Relaxed crystal structures

CoZn (Pm-3m), relaxed in r2SCAN:
{"group": "Pm-3m", "cell": {"a": 2.901}, "sites": [["Co", "1a", 0, 0, 0], ["Zn", "1b", 0.5, 0.5, 0.5]]}

TaCo3 (Pm-3m), relaxed in PBEsol:
{"group": "Pm-3m", "cell": {"a": 3.589}, "sites": [["Ta", "1a", 0, 0, 0], ["Co", "3c", 0, 0.5, 0.5]]}
